Relaxed point defects in MgTa2N3 (P63/mcm)

Each is one defect in a periodic cell, named by the atoms that it adds and removes. Nearby atoms may have rearranged, and its site needn't be the most stable one. Unless it was free, the lattice is the bulk crystal's, which may come from another functional.

S in place of one N atom (Mg16N47STa32), relaxed in r2SCAN:
96
Lattice="-10.4149 0 0 5.2074 -9.0196 0 0 0 10.4452" pbc="T T T"
Mg -2.598 -7.512 0.013
Mg 2.604 -7.519 0.001
Mg -5.212 -6.004 0.012
Mg 0.006 -6.008 0.007
Ta -7.808 -4.512 0.004
Ta -2.6 -4.508 0.004
Mg -5.202 -3.011 0.007
Mg -0.005 -3.015 0.012
Mg -7.805 -1.507 0.013
Mg -2.603 -1.5 0.001
Ta -5.193 0 0.027
N -4.36 -7.539 1.248
N -1.745 -5.991 1.25
N -6.952 -3.028 1.25
N 0.847 -1.48 1.248
N -1.711 0 1.246
N 0.862 -7.528 1.255
N 3.457 -5.995 1.252
N -4.319 -4.51 1.253
N 0.889 -4.51 1.253
N -1.751 -3.025 1.252
N -4.345 -1.491 1.255
N -6.921 0 1.251
Ta -0.873 -7.503 2.603
Ta 4.322 -7.491 2.595
Ta -3.478 -6.015 2.604
Ta 1.725 -6.022 2.613
Ta -6.061 -4.516 2.609
Ta -0.853 -4.504 2.609
Ta -3.483 -2.998 2.613
Ta 1.729 -3.005 2.604
Ta -6.08 -1.517 2.603
Ta -0.886 -1.529 2.595
Ta -8.665 0 2.602
Ta -3.478 0 2.608
N -4.361 -7.515 3.949
N 0.847 -1.505 3.949
N -1.819 0 3.935
N 0.845 -7.535 3.975
N -1.728 -5.956 3.953
N 3.456 -6 3.972
N -4.314 -4.511 3.975
N 0.893 -4.508 3.975
N -6.935 -3.063 3.953
N -1.751 -3.02 3.972
N -4.362 -1.485 3.975
N -6.919 0 3.965
Ta -0.153 0 5.014
Mg -2.534 -7.387 5.104
Mg -7.741 -1.633 5.104
Mg 2.571 -7.499 5.239
Mg -5.205 -6.021 5.235
Mg 0.007 -6 5.225
Ta -2.603 -4.484 5.236
Ta 2.604 -4.536 5.236
Mg -5.201 -3.019 5.225
Mg 0.002 -2.999 5.235
Mg -2.636 -1.52 5.239
Ta -5.209 0 5.236
S -8.65 0 6.426
N -0.841 -7.527 6.488
N 4.343 -7.547 6.464
N -3.457 -5.979 6.481
N 1.743 -5.996 6.479
N -6.096 -4.51 6.478
N -0.889 -4.51 6.478
N -3.465 -3.023 6.479
N 1.751 -3.04 6.481
N -6.048 -1.492 6.488
N -0.864 -1.473 6.464
N -3.495 0 6.478
Ta 0.887 -7.498 7.845
Ta -1.724 -6.022 7.844
Ta 3.475 -6.022 7.839
Ta -4.353 -4.502 7.841
Ta 0.854 -4.518 7.841
Ta -6.932 -2.998 7.844
Ta -1.733 -2.998 7.839
Ta -4.321 -1.521 7.845
Ta -1.746 0 7.827
Ta -4.367 -7.433 7.892
Ta 0.841 -1.586 7.892
Ta -6.852 0 7.917
N -0.833 -7.516 9.221
N 4.333 -7.526 9.204
N -3.459 -5.981 9.214
N 1.75 -5.994 9.202
N -6.096 -4.508 9.201
N -0.889 -4.511 9.201
N -3.458 -3.026 9.202
N 1.748 -3.038 9.214
N -6.04 -1.504 9.221
N -0.874 -1.494 9.204
N -8.692 0 9.236
N -3.486 0 9.201
Ta -10.403 0 10.421
